Relaxed structures from a DFT study of atomic Cl adsorbed on AlN(0001), with NH2 on three in four of the top Al atoms and NH3 on the rest

They can include metastable forms and reference structures, such as a clean host or a free molecule. Learned potentials proposed many of the starting structures, and made any amorphous part.

A slab (Al48ClH36N60, net moment 1 μB), relaxed in r2SCAN+rVV10 with the first 57 atoms held:
145
Lattice="10.7517 0 0 -5.3759 9.3113 0 0 0 29" pbc="T T F"
H 1.787 0.009 5
H -0.886 1.552 5
H 1.786 3.095 5
H 7.163 3.113 5
H 4.49 4.656 5
H 1.787 6.216 5
H 7.163 6.199 5
H -0.885 7.759 5
H 1.787 9.303 5
N 7.169 0.002 6.022
N 4.48 1.552 6.023
N 9.854 1.552 6.022
N 1.793 3.106 6.022
N 7.169 3.103 6.022
N -0.896 4.656 6.023
N 4.478 4.656 6.022
N -3.583 6.209 6.023
N 1.793 6.206 6.022
N -0.897 7.76 6.023
N 4.48 7.759 6.023
N -3.583 9.31 6.023
Al 3.621 0.063 6.587
Al 0.896 1.552 6.617
Al 6.199 1.552 6.587
Al 3.62 3.041 6.587
Al -1.755 3.167 6.587
Al 0.823 4.656 6.587
Al 6.272 4.656 6.617
Al -1.755 6.144 6.587
Al 3.62 6.271 6.587
Al 0.896 7.76 6.617
Al 6.199 7.759 6.587
Al 3.621 9.248 6.587
N 3.584 0 8.482
N 8.96 0 8.482
N 0.896 1.552 8.482
N 6.272 1.552 8.482
N -1.792 3.104 8.482
N 3.584 3.104 8.482
N 0.896 4.656 8.482
N 6.272 4.656 8.482
N -1.792 6.207 8.482
N 3.584 6.207 8.482
N -4.48 7.759 8.482
N 0.896 7.759 8.482
Al 1.792 0 9.07
Al 7.168 0 9.07
Al -0.896 1.552 9.07
Al 4.48 1.552 9.07
Al 1.792 3.104 9.07
Al 7.168 3.104 9.07
Al -0.896 4.656 9.07
Al 4.48 4.656 9.07
Al -3.584 6.207 9.07
Al 1.792 6.207 9.07
Al -0.896 7.759 9.07
Al 4.48 7.759 9.07
N 1.79 0.006 10.947
N -0.889 1.554 10.947
N 7.163 3.109 10.949
N 7.165 6.202 10.949
N -0.892 7.759 10.945
N 4.478 1.554 10.956
N 1.79 3.103 10.954
N -0.895 4.656 10.957
N 4.483 4.655 10.955
N 1.792 6.208 10.952
N 4.481 7.756 10.955
N 1.79 9.307 10.952
Al 8.965 0.004 11.548
Al 0.899 1.554 11.583
Al 6.273 1.556 11.554
Al 3.58 3.108 11.575
Al 8.955 3.101 11.56
Al 0.899 4.656 11.572
Al 6.27 4.656 11.589
Al -1.796 6.212 11.562
Al 3.583 6.202 11.571
Al -4.471 7.76 11.558
Al 0.893 7.753 11.572
Al -1.793 9.306 11.56
N 8.968 0.006 13.428
N 6.274 1.547 13.438
N 8.951 3.101 13.435
N -1.795 6.216 13.439
N -4.469 7.763 13.434
N -1.79 9.302 13.437
N 0.898 1.556 13.462
N 3.579 3.101 13.462
N 0.894 4.664 13.459
N 6.269 4.654 13.47
N 3.587 6.207 13.459
N 0.897 7.755 13.452
Al 7.168 0.002 13.998
Al 4.484 1.54 13.995
Al -0.909 4.656 13.985
Al 4.492 7.764 13.983
Al 1.797 0.006 14.069
Al -0.895 1.56 14.074
Al 1.781 3.108 14.095
Al 7.168 3.099 14.092
Al 4.481 4.648 14.099
Al 1.797 6.213 14.089
Al 7.166 6.208 14.072
Al -0.889 7.759 14.08
N 1.868 0.106 15.922
N 4.422 1.52 15.919
N 9.88 1.506 15.931
N 7.189 3.146 15.94
N 1.639 3.178 15.936
N 4.499 4.555 15.942
N -1.01 4.669 15.92
N 7.076 6.245 15.93
N 1.886 6.317 15.934
N -0.844 7.684 15.93
N 4.627 7.803 15.92
N 2.006 9.193 15.867
H 3.52 1.069 16.178
H -0.068 2.053 16.24
H -1.898 4.205 16.197
H -0.99 5.65 16.241
H 5.499 7.287 16.174
H 1.98 8.216 16.184
H 4.686 8.788 16.226
H 8.188 0.317 16.298
H 1.072 0.587 16.325
H 4.445 2.485 16.256
H 6.309 3.555 16.255
H -0.224 4.144 16.309
H 7.056 5.312 16.332
H 5.164 1.028 16.434
H 9.103 1.951 16.407
H 1.754 4.082 16.371
H 3.682 4.239 16.442
H 2.619 5.8 16.398
H -2.878 6.681 16.379
H 3.825 7.367 16.37
H -0.021 8.041 16.404
H -1.593 8.179 16.401
H -3.479 8.537 16.422
H 7.24 2.286 16.478
H 5.022 5.19 16.528
H 1.075 6.356 16.537
H 2.002 2.466 16.554
Cl 6.417 0.394 18.124

A slab (Al48ClH36N60, net moment 1 μB), relaxed in r2SCAN+rVV10 with the first 57 atoms held:
145
Lattice="10.7517 0 0 -5.3759 9.3113 0 0 0 29" pbc="T T F"
H 1.787 0.009 5
H -0.886 1.552 5
H 1.786 3.095 5
H 7.163 3.113 5
H 4.49 4.656 5
H 1.787 6.216 5
H 7.163 6.199 5
H -0.885 7.759 5
H 1.787 9.303 5
N 7.169 0.002 6.022
N 4.48 1.552 6.023
N 9.854 1.552 6.022
N 1.793 3.106 6.022
N 7.169 3.103 6.022
N -0.896 4.656 6.023
N 4.478 4.656 6.022
N -3.583 6.209 6.023
N 1.793 6.206 6.022
N -0.897 7.76 6.023
N 4.48 7.759 6.023
N -3.583 9.31 6.023
Al 3.621 0.063 6.587
Al 0.896 1.552 6.617
Al 6.199 1.552 6.587
Al 3.62 3.041 6.587
Al -1.755 3.167 6.587
Al 0.823 4.656 6.587
Al 6.272 4.656 6.617
Al -1.755 6.144 6.587
Al 3.62 6.271 6.587
Al 0.896 7.76 6.617
Al 6.199 7.759 6.587
Al 3.621 9.248 6.587
N 3.584 0 8.482
N 8.96 0 8.482
N 0.896 1.552 8.482
N 6.272 1.552 8.482
N -1.792 3.104 8.482
N 3.584 3.104 8.482
N 0.896 4.656 8.482
N 6.272 4.656 8.482
N -1.792 6.207 8.482
N 3.584 6.207 8.482
N -4.48 7.759 8.482
N 0.896 7.759 8.482
Al 1.792 0 9.07
Al 7.168 0 9.07
Al -0.896 1.552 9.07
Al 4.48 1.552 9.07
Al 1.792 3.104 9.07
Al 7.168 3.104 9.07
Al -0.896 4.656 9.07
Al 4.48 4.656 9.07
Al -3.584 6.207 9.07
Al 1.792 6.207 9.07
Al -0.896 7.759 9.07
Al 4.48 7.759 9.07
N 1.791 0.003 10.945
N -0.894 1.551 10.948
N 1.793 3.11 10.943
N 4.486 4.651 10.95
N 7.165 6.201 10.947
N 4.482 1.551 10.957
N 7.17 3.106 10.955
N -0.897 4.655 10.96
N 1.79 6.216 10.951
N -0.891 7.76 10.952
N 4.476 7.755 10.954
N 1.787 9.309 10.954
Al -4.478 7.755 11.546
Al 8.954 0.001 11.558
Al 0.9 1.562 11.553
Al 6.277 1.554 11.575
Al 3.582 3.105 11.567
Al 8.961 3.099 11.572
Al 0.901 4.663 11.567
Al 6.272 4.652 11.586
Al -1.795 6.213 11.563
Al 3.581 6.194 11.565
Al 0.895 7.761 11.594
Al -1.792 9.308 11.559
N 0.906 1.567 13.417
N 3.575 3.095 13.445
N 0.901 4.673 13.447
N -1.8 6.215 13.441
N 3.588 6.185 13.446
N 6.27 7.76 13.423
N -1.81 9.308 13.446
N 3.583 9.306 13.441
N 6.274 1.56 13.46
N -1.773 3.089 13.465
N 6.277 4.652 13.465
N 0.892 7.766 13.479
Al 1.766 0.013 13.998
Al -0.868 1.524 14.045
Al 4.468 1.543 14.002
Al -0.891 4.666 13.991
Al 4.476 7.746 13.965
Al 7.168 0.008 14.1
Al 1.783 3.112 14.076
Al 7.181 3.109 14.099
Al 4.486 4.629 14.092
Al 1.801 6.219 14.091
Al 7.162 6.209 14.069
Al -0.907 7.762 14.094
N 7.114 0.044 15.94
N -0.651 1.369 15.895
N 4.594 1.549 15.916
N 1.611 3.185 15.9
N 7.403 3.183 15.934
N 4.537 4.441 15.921
N -0.939 4.777 15.921
N 7.022 6.235 15.924
N 1.914 6.339 15.935
N 4.484 7.634 15.895
N -0.883 7.697 15.948
N -3.821 9.281 15.861
H 4.809 2.531 16.149
H 5.41 0.966 16.16
H -1.849 4.402 16.226
H -0.867 5.779 16.196
H 5.284 7.027 16.169
H 3.579 7.235 16.188
H 0.043 1.978 16.329
H 8.145 2.622 16.332
H 1.697 4.124 16.264
H -0.189 4.219 16.332
H 7.037 5.275 16.263
H -0.08 8.213 16.302
H -4.063 8.393 16.291
H 4.618 8.546 16.317
H 3.724 4.103 16.419
H 2.508 5.701 16.447
H -2.982 6.688 16.436
H 7.355 0.862 16.476
H 5.083 5.021 16.541
H 1.095 6.537 16.494
H -1.666 8.089 16.464
H 1.968 8.518 16.458
H 1.853 0.582 16.646
H 9.45 1.006 16.579
H 3.845 1.294 16.589
H 2.004 2.572 16.617
H 6.626 3.195 16.579
Cl 2.698 1.266 18.353

A slab (Al48ClH36N60, net moment 1 μB), relaxed in r2SCAN+rVV10 with the first 57 atoms held:
145
Lattice="10.7517 0 0 -5.3759 9.3113 0 0 0 29" pbc="T T F"
H 1.787 0.009 5
H -0.886 1.552 5
H 1.786 3.095 5
H 7.163 3.113 5
H 4.49 4.656 5
H 1.787 6.216 5
H 7.163 6.199 5
H -0.885 7.759 5
H 1.787 9.303 5
N 7.169 0.002 6.022
N 4.48 1.552 6.023
N 9.854 1.552 6.022
N 1.793 3.106 6.022
N 7.169 3.103 6.022
N -0.896 4.656 6.023
N 4.478 4.656 6.022
N -3.583 6.209 6.023
N 1.793 6.206 6.022
N -0.897 7.76 6.023
N 4.48 7.759 6.023
N -3.583 9.31 6.023
Al 3.621 0.063 6.587
Al 0.896 1.552 6.617
Al 6.199 1.552 6.587
Al 3.62 3.041 6.587
Al -1.755 3.167 6.587
Al 0.823 4.656 6.587
Al 6.272 4.656 6.617
Al -1.755 6.144 6.587
Al 3.62 6.271 6.587
Al 0.896 7.76 6.617
Al 6.199 7.759 6.587
Al 3.621 9.248 6.587
N 3.584 0 8.482
N 8.96 0 8.482
N 0.896 1.552 8.482
N 6.272 1.552 8.482
N -1.792 3.104 8.482
N 3.584 3.104 8.482
N 0.896 4.656 8.482
N 6.272 4.656 8.482
N -1.792 6.207 8.482
N 3.584 6.207 8.482
N -4.48 7.759 8.482
N 0.896 7.759 8.482
Al 1.792 0 9.07
Al 7.168 0 9.07
Al -0.896 1.552 9.07
Al 4.48 1.552 9.07
Al 1.792 3.104 9.07
Al 7.168 3.104 9.07
Al -0.896 4.656 9.07
Al 4.48 4.656 9.07
Al -3.584 6.207 9.07
Al 1.792 6.207 9.07
Al -0.896 7.759 9.07
Al 4.48 7.759 9.07
N 1.791 0.003 10.944
N -0.893 1.554 10.946
N 7.163 6.204 10.95
N 1.791 9.305 10.949
N 4.481 1.551 10.954
N 1.791 3.103 10.957
N 7.167 3.11 10.951
N -0.899 4.657 10.956
N 4.483 4.654 10.952
N 1.791 6.211 10.951
N -0.892 7.758 10.95
N 4.48 7.757 10.958
Al 8.96 0.006 11.56
Al 0.893 1.545 11.57
Al 6.28 1.552 11.558
Al 3.59 3.105 11.561
Al 8.958 3.099 11.567
Al 0.895 4.663 11.557
Al 6.27 4.657 11.587
Al -1.8 6.213 11.565
Al 3.582 6.201 11.57
Al -4.473 7.761 11.562
Al 0.895 7.758 11.584
Al -1.795 9.307 11.563
N 8.968 0.012 13.437
N 0.897 1.549 13.444
N 6.284 1.55 13.432
N -1.79 3.1 13.45
N 0.893 4.665 13.445
N -1.806 6.212 13.444
N -4.476 7.768 13.441
N -1.799 9.309 13.44
N 3.589 3.095 13.453
N 6.263 4.657 13.467
N 3.584 6.199 13.456
N 0.895 7.754 13.464
Al 4.494 1.535 13.989
Al 1.796 3.096 13.986
Al -0.906 4.66 13.994
Al 4.479 7.767 13.97
Al 1.785 0.004 14.091
Al -0.889 1.56 14.093
Al 7.168 3.104 14.075
Al 4.477 4.643 14.108
Al 1.796 6.215 14.098
Al 7.15 6.212 14.078
Al -0.897 7.759 14.075
Al 1.799 9.309 14.07
N 1.722 0.019 15.918
N 7.121 0.012 15.925
N 4.623 1.448 15.912
N -0.891 1.627 15.934
N 1.622 3.171 15.863
N 7.215 3.194 15.93
N 4.448 4.513 15.939
N -1.068 4.773 15.93
N 1.864 6.256 15.945
N 6.984 6.255 15.932
N -0.908 7.665 15.932
N 4.474 7.737 15.907
H 5.502 0.924 16.139
H 0.792 2.676 16.193
H 6.324 3.579 16.244
H -1.972 4.313 16.171
H -1.081 5.79 16.174
H 5.318 7.2 16.197
H 3.612 7.288 16.233
H 7.924 0.494 16.32
H 4.687 2.38 16.323
H 1.636 4.103 16.263
H 7.002 5.331 16.349
H -1.716 8.16 16.303
H 1.81 8.372 16.281
H 4.515 8.683 16.279
H 3.835 0.992 16.367
H 7.293 2.312 16.421
H 2.55 5.7 16.439
H -3.035 6.759 16.416
H -0.113 8.105 16.38
H 1.878 0.808 16.534
H -0.205 1.145 16.499
H 9.248 2.18 16.511
H 3.749 4.034 16.494
H -0.344 4.318 16.471
H 4.939 5.155 16.544
H 1.055 6.402 16.533
H -3.84 8.52 16.486
Cl 2.537 2.559 18.115
